Relaxed surfaces of SrCd2Ca5O8 (Cmmm)

Miller indices refer to the conventional cell with roughly a = 6.8 Å, b = 9.6 Å, c = 6.8 Å. A slab's termination, or an adsorbate's site, needn't be the most stable one. Unless it was free, the lattice is the bulk crystal's, which may come from another functional.

A (101) slab (15 Ca, 6 Cd, 24 O and 3 Sr atoms), relaxed in r2SCAN:
48
Lattice="9.5744 0 0 0 9.6642 0 0 0 20.3544" pbc="T T F"
Sr 4.787 2.415 7.635
O 0 9.552 7.715
Cd 0 2.445 7.813
O 2.27 2.412 7.777
O 7.304 2.412 7.777
O 0 4.913 7.818
Ca 2.341 4.887 7.813
O 4.787 4.897 7.805
Ca 7.233 4.887 7.813
Ca 2.359 9.603 7.774
O 4.787 9.593 7.763
Ca 7.215 9.603 7.774
Cd 0 7.236 7.861
O 2.404 7.244 7.872
Ca 4.787 7.244 7.876
O 7.17 7.244 7.872
Ca 2.397 2.432 10.143
O 4.787 2.432 10.133
Ca 7.177 2.432 10.143
O 0 2.483 10.146
Sr 0 0 10.177
O 2.451 0 10.177
Cd 4.787 0 10.177
O 7.123 0 10.177
Ca 0 4.832 10.177
O 2.37 4.832 10.177
Cd 4.787 4.832 10.177
O 7.205 4.832 10.177
O 0 7.181 10.208
Ca 2.397 7.233 10.211
O 4.787 7.232 10.222
Ca 7.177 7.233 10.211
Cd 0 2.428 12.493
O 2.404 2.42 12.482
Ca 4.787 2.42 12.478
O 7.17 2.42 12.482
O 0 4.751 12.536
Ca 2.341 4.778 12.541
O 4.787 4.767 12.549
Ca 7.233 4.778 12.541
Cd 0 7.219 12.542
O 0 0.112 12.639
Ca 2.359 0.061 12.581
O 4.787 0.071 12.592
Ca 7.215 0.061 12.581
O 2.27 7.252 12.578
O 7.304 7.252 12.578
Sr 4.787 7.249 12.719

A (101) slab with H added as an adsorbate (15 Ca, 6 Cd, 1 H, 24 O and 3 Sr atoms, net moment 1 μB), relaxed in r2SCAN with the first 32 atoms held:
49
Lattice="9.5744 0 0 0 9.6642 0 0 0 20.3544" pbc="T T F"
Sr 4.787 2.415 6.385
O 2.27 2.412 6.527
O 7.304 2.412 6.527
O 0 9.552 6.465
Ca 2.359 9.603 6.524
O 4.787 9.593 6.513
Ca 7.215 9.603 6.524
Cd 0 2.445 6.563
O 0 4.913 6.568
Ca 2.341 4.887 6.563
O 4.787 4.897 6.555
Ca 7.233 4.887 6.563
Cd 0 7.236 6.611
O 2.404 7.244 6.622
Ca 4.787 7.244 6.626
O 7.17 7.244 6.622
Sr 0 0 8.927
O 2.451 0 8.927
Cd 4.787 0 8.927
O 7.123 0 8.927
Ca 2.397 2.432 8.893
O 4.787 2.432 8.883
Ca 7.177 2.432 8.893
O 0 2.483 8.896
Ca 0 4.832 8.927
O 2.37 4.832 8.927
Cd 4.787 4.832 8.927
O 7.205 4.832 8.927
O 0 7.181 8.958
Ca 2.397 7.233 8.961
O 4.787 7.232 8.972
Ca 7.177 7.233 8.961
O 2.452 2.402 11.2
Ca 4.787 2.447 11.23
O 7.122 2.402 11.2
Ca 2.484 0.057 11.292
O 4.787 0.063 11.33
Ca 7.091 0.057 11.292
O 0 4.843 11.271
Ca 2.367 4.777 11.284
O 4.787 4.765 11.295
Ca 7.207 4.777 11.284
Cd 0 7.098 11.301
O 2.32 7.252 11.306
O 7.254 7.252 11.306
Cd 0 2.582 11.5
Sr 4.787 7.212 11.486
O 0 9.47 11.486
H 0 0.147 12.397
